Relaxed crystal structures

TmTiO3Cl (C2/m), relaxed in r2SCAN:
{"group": "C2/m", "cell": {"a": 9.77, "b": 3.844, "c": 9.64, "beta": 106.66}, "sites": [["Tm", "4i", 0.2243, 0, 0.204], ["Ti", "4i", 0.3822, 0, 0.5727], ["O", "4i", 0.1689, 0, 0.4327], ["O", "4i", 0.3485, 0, 0.753], ["O", "4i", 0.4217, 0, 0.3736], ["Cl", "4i", 0.1136, 0, 0.9054]]}

AgTiIO6 (P312), relaxed in r2SCAN:
{"group": "P312", "cell": {"a": 5.167, "c": 5.12}, "sites": [["Ag", "1a", 0, 0, 0], ["Ti", "1d", "1/3", "2/3", 0.5], ["I", "1f", "2/3", "1/3", 0.5], ["O", "6l", 0.3857, 0.0119, 0.2929]]}

Ag2TiTeO6 (R3), relaxed in r2SCAN:
{"group": "R3", "cell": {"a": 5.242, "c": 16.594}, "sites": [["Ag", "3a", 0, 0, 0.358], ["Ag", "3a", 0, 0, 0.6402], ["Ti", "3a", 0, 0, 0.1597], ["Te", "3a", 0, 0, 0.8404], ["O", "9b", 0.3302, 0.0561, 0.2346], ["O", "9b", 0.6801, 0.9548, 0.77]]}

Cu2ZnTiO4 (P2/m), relaxed in r2SCAN:
{"group": "P2/m", "cell": {"a": 5.305, "b": 3.023, "c": 5.97, "beta": 107.09}, "sites": [["Ti", "1a", 0, 0, 0], ["Zn", "1e", 0.5, 0.5, 0], ["Cu", "1g", 0.5, 0, 0.5], ["Cu", "1f", 0, 0.5, 0.5], ["O", "2m", 0.3731, 0, 0.1789], ["O", "2n", 0.9157, 0.5, 0.1821]]}

Cu2MgTiO4 (C2/m), relaxed in r2SCAN:
{"group": "C2/m", "cell": {"a": 11.503, "b": 3.027, "c": 5.262, "beta": 99.14}, "sites": [["Ti", "2a", 0, 0, 0], ["Mg", "2d", 0, 0.5, 0.5], ["Cu", "4i", 0.2476, 0, 0.7668], ["O", "4i", 0.0874, 0, 0.7148], ["O", "4i", 0.4092, 0, 0.8159]]}

Cu2ZnTiO4 (C2/m), relaxed in r2SCAN:
{"group": "C2/m", "cell": {"a": 11.586, "b": 3.016, "c": 5.351, "beta": 100.17}, "sites": [["Ti", "2a", 0, 0, 0], ["Zn", "2d", 0, 0.5, 0.5], ["Cu", "4i", 0.2462, 0, 0.7731], ["O", "4i", 0.0863, 0, 0.7172], ["O", "4i", 0.4068, 0, 0.8245]]}

Cu2TiO3 (Cm), relaxed in r2SCAN:
{"group": "Cm", "cell": {"a": 5.242, "b": 9.137, "c": 6.07, "beta": 106.67}, "sites": [["Cu", "2a", 0.035, 0, 0.08], ["Ti", "4b", -0.0389, 0.3343, -0.1471], ["Cu", "2a", 0.4911, 0, 0.3709], ["Cu", "4b", 0.4579, 0.3123, 0.3673], ["O", "2a", 0.4079, 0, 0.0527], ["O", "2a", 0.5243, 0, 0.6789], ["O", "4b", 0.3388, 0.3111, 0.0505], ["O", "4b", 0.5946, 0.3081, 0.6789]]}

Cu2TiO3 (C2/m), relaxed in r2SCAN:
{"group": "C2/m", "cell": {"a": 5.254, "b": 9.058, "c": 6.048, "beta": 107.1}, "sites": [["Cu", "2a", 0, 0, 0], ["Ti", "4g", 0, 0.3333, 0], ["Cu", "2d", 0.5, 0, 0.5], ["Cu", "4h", 0.5, 0.3195, 0.5], ["O", "4i", 0.4385, 0, 0.1866], ["O", "8j", 0.3764, 0.3148, 0.1843]]}

Cu2MgTiO4 (P2/c), relaxed in r2SCAN:
{"group": "P2/c", "cell": {"a": 5.96, "b": 6.085, "c": 5.221, "beta": 107.14}, "sites": [["Ti", "2e", 0, 0.1374, 0.25], ["Mg", "2e", 0, 0.6254, 0.25], ["Cu", "2f", 0.5, 0.8869, 0.25], ["Cu", "2f", 0.5, 0.3629, 0.25], ["O", "4g", 0.1777, 0.115, 0.635], ["O", "4g", 0.1806, 0.6372, 0.6539]]}

Cu2MgTiO4 (Pmn21), relaxed in r2SCAN:
{"group": "Pmn2_1", "cell": {"a": 6.472, "b": 5.455, "c": 5.377}, "sites": [["Cu", "4b", 0.295, 0.3075, 0.99], ["Mg", "2a", 0.5, 0.818, 0.958], ["Ti", "2a", 0, 0.8262, -0.0669], ["O", "4b", 0.2432, 0.6637, 0.8491], ["O", "2a", 0, 0.14, 0.8228], ["O", "2a", 0.5, 0.1392, 0.776]]}
